Relaxed crystal structures

SnSe2 (P-3m1), relaxed in rev-vdW-DF2:
{"group": "P-3m1", "cell": {"a": 3.865, "c": 6.092}, "sites": [["Sn", "1a", 0, 0, 0], ["Se", "2d", "1/3", "2/3", 0.2626]]}

SnSe2 (P21/c), relaxed in rev-vdW-DF2:
{"group": "P2_1/c", "cell": {"a": 6.522, "b": 8.51, "c": 6.735, "beta": 103.62}, "sites": [["Sn", "4e", 0.1437, 0.135, 0.1627], ["Se", "4e", 0.2574, 0.6195, 0.5064], ["Se", "4e", 0.2837, 0.1039, 0.5513]]}

SiSe2 (P-3m1), relaxed in rev-vdW-DF2:
{"group": "P-3m1", "cell": {"a": 3.503, "c": 6.12}, "sites": [["Si", "1a", 0, 0, 0], ["Se", "2d", "1/3", "2/3", 0.236]]}

SnS2 (P-3m1), relaxed in rev-vdW-DF2:
{"group": "P-3m1", "cell": {"a": 3.688, "c": 5.882}, "sites": [["Sn", "1a", 0, 0, 0], ["S", "2d", "1/3", "2/3", 0.252]]}

SnS2 (P21/c), relaxed in rev-vdW-DF2:
{"group": "P2_1/c", "cell": {"a": 6.056, "b": 8.665, "c": 6.308, "beta": 99.26}, "sites": [["Sn", "4e", 0.1382, 0.1321, 0.1556], ["S", "4e", 0.2553, 0.6115, 0.5118], ["S", "4e", 0.2727, 0.1222, 0.5386]]}

GeS2 (P21/c), relaxed in rev-vdW-DF2:
{"group": "P2_1/c", "cell": {"a": 6.118, "b": 8.098, "c": 6.016, "beta": 102.26}, "sites": [["Ge", "4e", 0.1303, 0.1364, 0.131], ["S", "4e", 0.2408, 0.6071, 0.5083], ["S", "4e", 0.2633, 0.1306, 0.5084]]}

SiSe2 (P21/c), relaxed in rev-vdW-DF2:
{"group": "P2_1/c", "cell": {"a": 6.416, "b": 8.213, "c": 6.176, "beta": 102.7}, "sites": [["Si", "4e", 0.1253, 0.1352, 0.1227], ["Se", "4e", 0.2396, 0.6112, 0.5082], ["Se", "4e", 0.2604, 0.1308, 0.5014]]}

SiS2 (P-3m1), relaxed in rev-vdW-DF2:
{"group": "P-3m1", "cell": {"a": 3.293, "c": 5.828}, "sites": [["Si", "1a", 0, 0, 0], ["S", "2d", "1/3", "2/3", 0.2279]]}

GeS2 (P-3m1), relaxed in rev-vdW-DF2:
{"group": "P-3m1", "cell": {"a": 3.435, "c": 5.831}, "sites": [["Ge", "1a", 0, 0, 0], ["S", "2d", "1/3", "2/3", 0.2401]]}
